Relaxed structures from a DFT study of these cases:
- solid Ga(C3H9As)Cl3 (C3H9As has SMILES C[As](C)C); molecular crystal, 2 formula units per primitive cell
- gaseous Ga(C3H9As)Cl3 (C3H9As has SMILES C[As](C)C); 2 formula units per primitive cell

They can include metastable forms, forms that only their symmetry keeps from distorting, and reference structures, such as a clean host or a free molecule. Many lattices were held, and may come from another functional.

The crystal (Ga(C3H9As)Cl3), relaxed in rev-vdW-DF2 with the lattice free:
{"group": "P2_1/m", "cell": {"a": 6.437, "b": 10.109, "c": 7.789, "beta": 112.8}, "sites": [["As", "2e", 0.0617, 0.25, 0.7493], ["C", "2e", 0.2435, 0.75, 0.4407], ["C", "4f", 0.2154, 0.0973, 0.7009], ["Cl", "2e", 0.2675, 0.75, 0.9304], ["Cl", "4f", 0.2583, 0.0728, 0.2139], ["Ga", "2e", 0.0737, 0.25, 0.0685], ["H", "2e", 0.2342, 0.75, 0.5787], ["H", "4f", 0.1317, 0.0069, 0.719], ["H", "4f", 0.209, 0.1051, 0.558], ["H", "4f", 0.3308, 0.6609, 0.4234], ["H", "4f", 0.3908, 0.0986, 0.802]]}

A free molecule (1 As, 3 C, 3 Cl, 1 Ga and 9 H atoms), relaxed in rev-vdW-DF2:
17
pbc="F F F"
H 1.576 1.868 0.67
H 2.463 0.326 0.499
H 1.495 0.639 1.988
H 0.893 -2.358 0.25
H -0.893 -2.355 0.285
H 0.03 -1.873 1.758
H -1.543 1.874 0.728
H -2.443 0.337 0.584
H -1.422 0.642 2.04
Cl 1.735 1.434 -2.877
Cl 0.036 -1.802 -3.178
Cl -1.928 1.276 -2.828
C 1.558 0.796 0.904
C 0.008 -1.855 0.66
C -1.522 0.801 0.959
Ga -0.044 0.253 -2.472
As 0.001 -0.003 0.03

A free molecule (1 As, 3 C, 3 Cl, 1 Ga and 9 H atoms), relaxed in rev-vdW-DF2:
17
pbc="F F F"
H -1.62 0.901 1.725
H -1.519 2 0.314
H -0.222 2.028 1.564
H 0.736 1.619 -1.801
H 1.933 0.301 -1.606
H 1.908 1.668 -0.432
H 1.743 -0.137 1.884
H 0.462 -1.392 2.063
H 1.759 -1.611 0.847
Cl -2.491 -0.153 -2.63
Cl -0.035 -2.858 -2.23
Cl -2.697 -2.409 0.265
C -0.938 1.396 1.022
C 1.297 1.019 -1.074
C 1.125 -0.876 1.357
Ga -1.46 -1.515 -1.284
As 0.018 0.019 0.016
